Relaxed structures from a DFT study of CH2CCH2 adsorbed on Cu(111)

They can include metastable forms and reference structures, such as a clean host or a free molecule. Learned potentials proposed many of the starting structures, and made any amorphous part.

A slab (C3Cu64H4), relaxed in rev-vdW-DF2 with the first 32 atoms held:
71
Lattice="10.2041 0 0 -5.102 8.837 0 0 0 22.5" pbc="T T F"
Cu 1.276 0.736 6
Cu 3.826 0.736 6
Cu 6.378 0.736 6
Cu 8.929 0.736 6
Cu 0 2.946 6
Cu 2.551 2.946 6
Cu 5.102 2.946 6
Cu 7.653 2.946 6
Cu -1.276 5.155 6
Cu 1.275 5.155 6
Cu 3.826 5.155 6
Cu 6.378 5.155 6
Cu -2.551 7.364 6
Cu 0 7.364 6
Cu 2.551 7.364 6
Cu 5.102 7.364 6
Cu 0 0 8.083
Cu 2.551 0 8.083
Cu 5.102 0 8.083
Cu 7.653 0 8.083
Cu -1.276 2.209 8.083
Cu 1.275 2.209 8.083
Cu 3.826 2.209 8.083
Cu 6.378 2.209 8.083
Cu -2.551 4.418 8.083
Cu 0 4.418 8.083
Cu 2.551 4.418 8.083
Cu 5.102 4.418 8.083
Cu -3.827 6.628 8.083
Cu -1.276 6.628 8.083
Cu 1.276 6.628 8.083
Cu 3.826 6.628 8.083
Cu -0.028 1.492 10.147
Cu 2.525 1.488 10.144
Cu 7.616 1.492 10.135
Cu -1.309 3.706 10.142
Cu 1.248 3.704 10.142
Cu -0.032 5.913 10.141
Cu -3.852 8.113 10.145
Cu -1.305 8.117 10.14
Cu 1.242 8.117 10.143
Cu 3.795 8.112 10.135
Cu 5.066 1.51 10.157
Cu 3.808 3.708 10.191
Cu 6.333 3.711 10.176
Cu -2.605 5.9 10.182
Cu 2.542 5.894 10.162
Cu 5.074 5.89 10.183
Cu 3.777 0.741 12.204
Cu 6.345 0.738 12.195
Cu 1.233 0.757 12.215
Cu 8.891 0.758 12.201
Cu 2.469 2.937 12.184
Cu 7.656 2.95 12.163
Cu -0.039 2.965 12.215
Cu -1.288 5.181 12.207
Cu 1.221 5.173 12.199
Cu -2.572 7.409 12.207
Cu -0.038 7.385 12.209
Cu 2.501 7.4 12.197
Cu 5.069 7.433 12.164
Cu 5.06 2.891 12.281
Cu 3.729 5.202 12.3
Cu 6.412 5.221 12.351
C 5.341 4.622 13.89
C 5.422 3.249 14.284
C 4.233 5.417 14.306
H 4.385 6.493 14.438
H 6.417 2.824 14.453
H 4.648 2.838 14.951
H 3.487 4.986 14.992

A slab (C3Cu64H4), relaxed in rev-vdW-DF2 with the first 32 atoms held:
71
Lattice="10.2041 0 0 -5.102 8.837 0 0 0 22.5" pbc="T T F"
Cu 1.276 0.736 6
Cu 3.826 0.736 6
Cu 6.378 0.736 6
Cu 8.929 0.736 6
Cu 0 2.946 6
Cu 2.551 2.946 6
Cu 5.102 2.946 6
Cu 7.653 2.946 6
Cu -1.276 5.155 6
Cu 1.275 5.155 6
Cu 3.826 5.155 6
Cu 6.378 5.155 6
Cu -2.551 7.364 6
Cu 0 7.364 6
Cu 2.551 7.364 6
Cu 5.102 7.364 6
Cu 0 0 8.083
Cu 2.551 0 8.083
Cu 5.102 0 8.083
Cu 7.653 0 8.083
Cu -1.276 2.209 8.083
Cu 1.275 2.209 8.083
Cu 3.826 2.209 8.083
Cu 6.378 2.209 8.083
Cu -2.551 4.418 8.083
Cu 0 4.418 8.083
Cu 2.551 4.418 8.083
Cu 5.102 4.418 8.083
Cu -3.827 6.628 8.083
Cu -1.276 6.628 8.083
Cu 1.276 6.628 8.083
Cu 3.826 6.628 8.083
Cu -0.034 1.483 10.141
Cu 2.523 1.483 10.138
Cu 5.074 1.491 10.138
Cu 7.619 1.489 10.142
Cu -1.309 3.7 10.143
Cu 1.243 3.7 10.145
Cu 3.802 3.698 10.137
Cu -0.033 5.913 10.14
Cu 2.525 5.916 10.139
Cu 1.244 8.121 10.142
Cu 6.346 3.724 10.163
Cu -2.599 5.915 10.189
Cu 5.085 5.92 10.182
Cu -3.858 8.101 10.182
Cu -1.326 8.108 10.158
Cu 3.823 8.104 10.181
Cu 1.235 0.803 12.165
Cu 3.8 0.776 12.194
Cu 6.338 0.758 12.21
Cu 8.876 0.779 12.207
Cu 5.055 2.944 12.198
Cu -0.035 2.966 12.213
Cu 2.51 2.965 12.201
Cu 7.623 2.955 12.201
Cu -1.27 5.151 12.187
Cu 1.24 5.174 12.21
Cu 3.743 5.154 12.159
Cu -0.022 7.385 12.201
Cu 2.488 7.389 12.206
Cu 6.332 5.106 12.297
Cu -2.522 7.411 12.283
Cu 5 7.429 12.36
C 6.015 6.755 13.909
C 5.837 5.404 14.31
C -3.005 7.461 14.29
H 4.819 5.01 14.403
H -3.086 8.537 14.472
H -2.275 6.955 14.942
H 6.556 4.946 15.007

A slab (C3Cu64H4), relaxed in rev-vdW-DF2 with the first 32 atoms held:
71
Lattice="10.2041 0 0 -5.102 8.837 0 0 0 22.5" pbc="T T F"
Cu 1.276 0.736 6
Cu 3.826 0.736 6
Cu 6.378 0.736 6
Cu 8.929 0.736 6
Cu 0 2.946 6
Cu 2.551 2.946 6
Cu 5.102 2.946 6
Cu 7.653 2.946 6
Cu -1.276 5.155 6
Cu 1.275 5.155 6
Cu 3.826 5.155 6
Cu 6.378 5.155 6
Cu -2.551 7.364 6
Cu 0 7.364 6
Cu 2.551 7.364 6
Cu 5.102 7.364 6
Cu 0 0 8.083
Cu 2.551 0 8.083
Cu 5.102 0 8.083
Cu 7.653 0 8.083
Cu -1.276 2.209 8.083
Cu 1.275 2.209 8.083
Cu 3.826 2.209 8.083
Cu 6.378 2.209 8.083
Cu -2.551 4.418 8.083
Cu 0 4.418 8.083
Cu 2.551 4.418 8.083
Cu 5.102 4.418 8.083
Cu -3.827 6.628 8.083
Cu -1.276 6.628 8.083
Cu 1.276 6.628 8.083
Cu 3.826 6.628 8.083
Cu 5.069 1.493 10.142
Cu 7.627 1.497 10.14
Cu 6.346 3.703 10.142
Cu -2.585 5.908 10.142
Cu -0.035 5.901 10.14
Cu 2.524 5.903 10.137
Cu 5.073 5.907 10.138
Cu -1.311 8.118 10.141
Cu 1.243 8.119 10.145
Cu 3.803 8.119 10.138
Cu -0.017 1.5 10.182
Cu 2.505 1.5 10.189
Cu -1.28 3.683 10.181
Cu 1.242 3.682 10.182
Cu 3.775 3.688 10.161
Cu -3.858 8.141 10.159
Cu 3.833 0.733 12.187
Cu 8.848 0.737 12.163
Cu 6.342 0.755 12.212
Cu 5.079 2.966 12.201
Cu 7.589 2.969 12.206
Cu -1.329 5.197 12.206
Cu 1.234 5.225 12.161
Cu 3.802 5.195 12.197
Cu 6.338 5.177 12.21
Cu -2.581 7.372 12.201
Cu -0.035 7.384 12.211
Cu 2.512 7.387 12.202
Cu 5.054 7.365 12.195
Cu 1.244 0.688 12.288
Cu 2.572 3.002 12.293
Cu -0.107 3.004 12.361
C 0.96 2.419 13.911
C 0.891 1.047 14.299
C 2.075 3.213 14.306
H -0.098 0.601 14.449
H 1.932 4.292 14.425
H 1.666 0.642 14.968
H 2.824 2.785 14.989

A slab (C3Cu64H4), relaxed in rev-vdW-DF2 with the first 32 atoms held:
71
Lattice="10.2041 0 0 -5.102 8.837 0 0 0 22.5" pbc="T T F"
Cu 1.276 0.736 6
Cu 3.826 0.736 6
Cu 6.378 0.736 6
Cu 8.929 0.736 6
Cu 0 2.946 6
Cu 2.551 2.946 6
Cu 5.102 2.946 6
Cu 7.653 2.946 6
Cu -1.276 5.155 6
Cu 1.275 5.155 6
Cu 3.826 5.155 6
Cu 6.378 5.155 6
Cu -2.551 7.364 6
Cu 0 7.364 6
Cu 2.551 7.364 6
Cu 5.102 7.364 6
Cu 0 0 8.083
Cu 2.551 0 8.083
Cu 5.102 0 8.083
Cu 7.653 0 8.083
Cu -1.276 2.209 8.083
Cu 1.275 2.209 8.083
Cu 3.826 2.209 8.083
Cu 6.378 2.209 8.083
Cu -2.551 4.418 8.083
Cu 0 4.418 8.083
Cu 2.551 4.418 8.083
Cu 5.102 4.418 8.083
Cu -3.827 6.628 8.083
Cu -1.276 6.628 8.083
Cu 1.276 6.628 8.083
Cu 3.826 6.628 8.083
Cu 2.518 1.49 10.149
Cu 5.074 1.494 10.146
Cu 3.796 3.7 10.144
Cu -0.043 5.898 10.149
Cu 2.518 5.906 10.132
Cu 5.072 5.908 10.138
Cu -3.859 8.117 10.143
Cu -1.308 8.114 10.145
Cu 1.245 8.117 10.141
Cu 3.798 8.122 10.132
Cu -0.031 1.516 10.171
Cu 7.625 1.507 10.152
Cu -1.309 3.701 10.208
Cu 1.222 3.685 10.169
Cu 6.368 3.694 10.168
Cu -2.563 5.891 10.175
Cu 1.251 0.743 12.206
Cu 6.324 0.741 12.195
Cu 8.892 0.712 12.162
Cu 3.789 0.757 12.212
Cu 2.531 2.962 12.206
Cu 5.045 2.963 12.207
Cu 1.279 5.198 12.157
Cu 3.786 5.179 12.208
Cu 6.3 5.198 12.19
Cu -2.596 7.403 12.207
Cu -0.034 7.407 12.196
Cu 2.515 7.386 12.198
Cu 5.061 7.385 12.209
Cu 7.553 2.937 12.288
Cu -1.31 5.242 12.298
Cu 0.012 2.933 12.362
C -1.016 3.583 13.92
C 8.021 2.857 14.306
C -0.863 4.939 14.32
H 0.147 5.349 14.421
H 8.113 1.777 14.465
H 7.291 3.341 14.973
H -1.594 5.383 15.013

A slab (C3Cu64H4), relaxed in rev-vdW-DF2 with the first 32 atoms held:
71
Lattice="10.2041 0 0 -5.102 8.837 0 0 0 22.5" pbc="T T F"
Cu 1.276 0.736 6
Cu 3.826 0.736 6
Cu 6.378 0.736 6
Cu 8.929 0.736 6
Cu 0 2.946 6
Cu 2.551 2.946 6
Cu 5.102 2.946 6
Cu 7.653 2.946 6
Cu -1.276 5.155 6
Cu 1.275 5.155 6
Cu 3.826 5.155 6
Cu 6.378 5.155 6
Cu -2.551 7.364 6
Cu 0 7.364 6
Cu 2.551 7.364 6
Cu 5.102 7.364 6
Cu 0 0 8.083
Cu 2.551 0 8.083
Cu 5.102 0 8.083
Cu 7.653 0 8.083
Cu -1.276 2.209 8.083
Cu 1.275 2.209 8.083
Cu 3.826 2.209 8.083
Cu 6.378 2.209 8.083
Cu -2.551 4.418 8.083
Cu 0 4.418 8.083
Cu 2.551 4.418 8.083
Cu 5.102 4.418 8.083
Cu -3.827 6.628 8.083
Cu -1.276 6.628 8.083
Cu 1.276 6.628 8.083
Cu 3.826 6.628 8.083
Cu -0.029 1.489 10.14
Cu 2.518 1.489 10.143
Cu 5.071 1.484 10.135
Cu 7.627 1.485 10.145
Cu -1.302 3.696 10.143
Cu 3.789 3.701 10.136
Cu 6.349 3.702 10.147
Cu -2.579 5.913 10.142
Cu 5.069 5.915 10.142
Cu -3.859 8.122 10.141
Cu 1.24 3.719 10.157
Cu -0.019 5.917 10.191
Cu 2.506 5.92 10.176
Cu -1.284 8.104 10.162
Cu 1.248 8.099 10.183
Cu 3.772 8.108 10.183
Cu 1.237 0.757 12.209
Cu 3.777 0.772 12.197
Cu 6.344 0.804 12.164
Cu 8.907 0.78 12.207
Cu -0.049 2.95 12.204
Cu 2.519 2.947 12.195
Cu 5.064 2.967 12.201
Cu 7.611 2.965 12.215
Cu -1.358 5.145 12.184
Cu 3.83 5.158 12.163
Cu 6.339 5.173 12.215
Cu -2.605 7.383 12.199
Cu 5.09 7.39 12.208
Cu 1.232 5.1 12.281
Cu -0.098 7.412 12.3
Cu 2.586 7.427 12.352
C 1.512 6.834 13.891
C 1.582 5.461 14.286
C 0.41 7.637 14.305
H 0.569 8.713 14.434
H 2.572 5.028 14.457
H 0.802 5.056 14.951
H -0.34 7.213 14.991
